Relaxed structures: I4/mcm KN3(100) on Fd-3m Ge(111)

2 cells of KN3(100) on 6 of Ge(111), with [001] along [1-21]; the film is strained by +0.3% and −0.9% in the plane and +1.1% along its normal. The learned potential PET-MAD placed the film on the substrate, for up to three pairs of terminations. DFT then relaxed up to 6 Å on each side of the interface, with the rest of the substrate held and the rest of the film rigid, and the same atoms of each slab alone.

The interface (84 Ge, 6 H, 24 K and 72 N atoms), relaxed in r2SCAN+rVV10:
186
Lattice="0 6.9296 0 -12.0024 0 0 0 0 56" pbc="T T F"
H -9.992 1.156 7.417
H -5.991 1.156 7.417
H -1.99 1.156 7.417
H -11.992 4.621 7.417
H -7.991 4.621 7.417
H -3.99 4.621 7.417
Ge -9.993 1.157 8.959
Ge -5.992 1.157 8.959
Ge -1.992 1.157 8.959
Ge -11.994 4.622 8.959
Ge -7.993 4.622 8.959
Ge -3.992 4.622 8.959
Ge -11.994 2.312 9.738
Ge -7.994 2.312 9.738
Ge -3.993 2.312 9.738
Ge -9.994 5.776 9.738
Ge -5.993 5.776 9.738
Ge -1.992 5.776 9.738
Ge -11.995 2.311 12.183
Ge -7.994 2.311 12.183
Ge -3.993 2.311 12.183
Ge -9.994 5.775 12.183
Ge -5.994 5.775 12.183
Ge -1.993 5.775 12.183
Ge -11.995 0.001 13.005
Ge -7.995 0.001 13.005
Ge -3.994 0.001 13.005
Ge -9.995 3.465 13.005
Ge -5.994 3.465 13.005
Ge -1.994 3.465 13.005
Ge -8.002 0 15.454
Ge -4.001 0 15.454
Ge 0 0 15.454
Ge -10.002 3.465 15.454
Ge -6.001 3.465 15.454
Ge -2 3.465 15.454
Ge -10.002 1.155 16.271
Ge -6.001 1.155 16.271
Ge -2 1.155 16.271
Ge -8.002 4.62 16.271
Ge -4.001 4.62 16.271
Ge 0 4.62 16.271
Ge -10.002 1.155 18.721
Ge -6.001 1.155 18.721
Ge -2 1.155 18.721
Ge -8.002 4.62 18.721
Ge -4.001 4.62 18.721
Ge 0 4.62 18.721
Ge -8.002 2.31 19.538
Ge -4.001 2.31 19.538
Ge 0 2.31 19.538
Ge -10.002 5.775 19.538
Ge -6.001 5.775 19.538
Ge -2 5.775 19.538
Ge -8.002 2.31 21.988
Ge -4.001 2.31 21.988
Ge 0 2.31 21.988
Ge -10.002 5.775 21.988
Ge -6.001 5.775 21.988
Ge -2 5.775 21.988
Ge -8.002 0 22.804
Ge -4.001 0 22.804
Ge 0 0 22.804
Ge -10.002 3.465 22.804
Ge -6.001 3.465 22.804
Ge -2 3.465 22.804
Ge -5.999 3.464 25.237
Ge -7.987 6.928 25.24
Ge -3.99 0.009 25.251
Ge -0.022 0.013 25.272
Ge -10.027 3.482 25.269
Ge -2.007 3.466 25.268
Ge -9.989 1.147 26.024
Ge -5.999 1.154 26.047
Ge -8.006 4.609 26.046
Ge -2.01 1.163 26.128
Ge -4.01 4.622 26.052
Ge -0.024 4.639 26.145
Ge -5.837 1.094 28.482
Ge -10.091 1.239 28.48
Ge -4.142 4.525 28.483
Ge -7.848 4.667 28.515
Ge -2.033 1.314 28.602
Ge -0.045 4.529 28.675
Ge -7.923 2.255 29.042
Ge -9.947 5.791 29.105
Ge -2.154 5.818 29.102
Ge -4.04 2.331 29.646
Ge -5.952 5.804 29.561
Ge -11.982 2.251 29.654
N -7.736 2.277 31.228
N -2.831 5.928 31.167
N -9.804 5.998 31.256
N -8.875 5.901 31.993
N -8.584 2.323 32.052
N -1.82 2.882 32.142
N -2.248 5.921 32.19
K -5.525 0.611 32.289
K -5.547 4.012 32.276
K -11.563 4.16 32.404
K -11.75 0.804 32.515
N -2.731 2.567 32.789
N -8.012 5.819 32.77
N -9.378 2.367 32.911
N -1.709 5.915 33.235
N -3.67 2.261 33.449
N -6.53 2.368 34.545
N -4.821 5.77 34.464
N -10.748 5.875 34.562
N -0.42 2.397 34.71
K -8.605 0.638 35.331
K -8.616 4.106 35.323
K -2.627 4.104 35.347
K -2.662 0.619 35.399
N -5.763 2.37 35.439
N -5.59 5.799 35.354
N -11.533 5.855 35.441
N -11.616 2.383 35.562
N -6.362 5.829 36.243
N -4.993 2.371 36.326
N -0.316 5.836 36.313
N -10.798 2.371 36.41
N -8.084 2.366 37.487
N -2.083 2.366 37.487
N -9.161 5.832 37.484
N -3.159 5.832 37.484
K -11.62 0.632 38.531
K -5.619 0.632 38.531
N -8.622 2.365 38.531
N -2.621 2.365 38.531
K -11.619 4.098 38.531
K -5.617 4.098 38.531
N -8.624 5.832 38.529
N -2.623 5.832 38.529
N -9.161 2.365 39.575
N -3.16 2.365 39.575
N -8.087 5.831 39.573
N -2.085 5.831 39.573
N -6.16 2.367 40.547
N -0.159 2.367 40.547
N -11.085 5.83 40.551
N -5.084 5.83 40.551
K -8.618 0.634 41.594
K -2.617 0.634 41.594
N -11.625 2.367 41.592
N -5.623 2.367 41.592
K -8.62 4.097 41.594
K -2.618 4.097 41.594
N -11.623 5.83 41.595
N -5.622 5.83 41.595
N -11.087 2.366 42.636
N -5.086 2.366 42.636
N -6.161 5.83 42.638
N -0.159 5.83 42.638
N -7.888 2.367 43.807
N -1.887 2.367 43.807
N -9.351 5.836 43.806
N -3.35 5.836 43.806
N -8.678 2.365 44.674
N -2.677 2.365 44.674
N -8.562 5.832 44.675
N -2.56 5.832 44.675
K -11.623 0.633 44.794
K -5.621 0.633 44.794
K -11.621 4.096 44.794
K -5.62 4.096 44.794
N -9.463 2.363 45.549
N -3.462 2.363 45.549
N -7.778 5.827 45.55
N -1.777 5.827 45.55
N -6.488 2.368 47.037
N -0.487 2.368 47.037
N -10.751 5.828 47.036
N -4.75 5.828 47.036
K -8.615 0.628 47.692
K -2.614 0.628 47.692
K -8.624 4.094 47.695
K -2.622 4.094 47.695
N -11.562 2.36 47.773
N -5.56 2.36 47.773
N -11.678 5.825 47.772
N -5.677 5.825 47.772
N -10.647 2.353 48.495
N -4.646 2.353 48.495
N -6.593 5.823 48.493
N -0.592 5.823 48.493

The strained slab of I4/mcm KN3(100) alone (24 K and 72 N atoms), relaxed in r2SCAN+rVV10:
96
Lattice="0 6.9296 0 -12.0024 0 0 0 0 30.24" pbc="T T F"
N -7.649 2.379 6.681
N -1.647 2.385 6.68
N -3.626 5.846 6.681
N -9.627 5.851 6.681
N -8.567 2.383 7.4
N -2.566 2.386 7.4
N -2.707 5.848 7.4
N -8.708 5.85 7.4
K -11.638 0.653 7.509
K -5.634 0.651 7.51
K -11.639 4.118 7.508
K -5.64 4.116 7.508
N -9.497 2.387 8.138
N -3.495 2.387 8.137
N -7.778 5.85 8.136
N -1.777 5.85 8.136
N -6.471 2.385 9.648
N -0.47 2.385 9.648
N -10.805 5.85 9.648
N -4.803 5.849 9.648
K -8.639 0.654 10.385
K -2.637 0.654 10.385
K -8.638 4.119 10.385
K -2.636 4.118 10.385
N -11.688 2.387 10.526
N -5.687 2.386 10.526
N -11.589 5.852 10.525
N -5.588 5.851 10.525
N -10.899 2.388 11.397
N -4.898 2.387 11.397
N -6.377 5.852 11.397
N -0.375 5.853 11.397
N -8.103 2.386 12.546
N -2.102 2.386 12.546
N -9.179 5.853 12.543
N -3.178 5.853 12.543
K -11.639 0.653 13.59
K -5.637 0.653 13.59
N -8.641 2.386 13.59
N -2.64 2.386 13.59
K -11.637 4.119 13.589
K -5.636 4.119 13.589
N -8.643 5.853 13.587
N -2.641 5.853 13.587
N -9.18 2.386 14.633
N -3.179 2.386 14.633
N -8.105 5.852 14.631
N -2.104 5.852 14.631
N -6.179 2.388 15.606
N -0.177 2.388 15.606
N -11.103 5.851 15.609
N -5.102 5.851 15.609
K -8.636 0.654 16.652
K -2.635 0.654 16.652
N -11.643 2.388 16.65
N -5.642 2.388 16.65
K -8.638 4.118 16.653
K -2.637 4.118 16.653
N -11.641 5.851 16.653
N -5.64 5.851 16.653
N -11.106 2.387 17.695
N -5.105 2.387 17.695
N -6.179 5.851 17.697
N -0.178 5.851 17.697
N -7.907 2.388 18.865
N -1.906 2.388 18.865
N -9.369 5.857 18.865
N -3.368 5.857 18.865
N -8.697 2.386 19.732
N -2.696 2.386 19.732
N -8.58 5.852 19.733
N -2.579 5.852 19.733
K -11.641 0.654 19.853
K -5.64 0.654 19.853
K -11.64 4.117 19.853
K -5.638 4.117 19.853
N -9.482 2.384 20.608
N -3.48 2.384 20.608
N -7.796 5.848 20.608
N -1.795 5.848 20.608
N -6.506 2.389 22.096
N -0.505 2.389 22.096
N -10.77 5.849 22.094
N -4.769 5.849 22.094
K -8.633 0.649 22.75
K -2.632 0.649 22.75
N -11.58 2.381 22.832
N -5.579 2.381 22.832
K -8.642 4.115 22.753
K -2.641 4.115 22.753
N -11.697 5.846 22.831
N -5.696 5.846 22.831
N -10.665 2.374 23.554
N -4.664 2.374 23.554
N -6.611 5.844 23.552
N -0.61 5.844 23.552
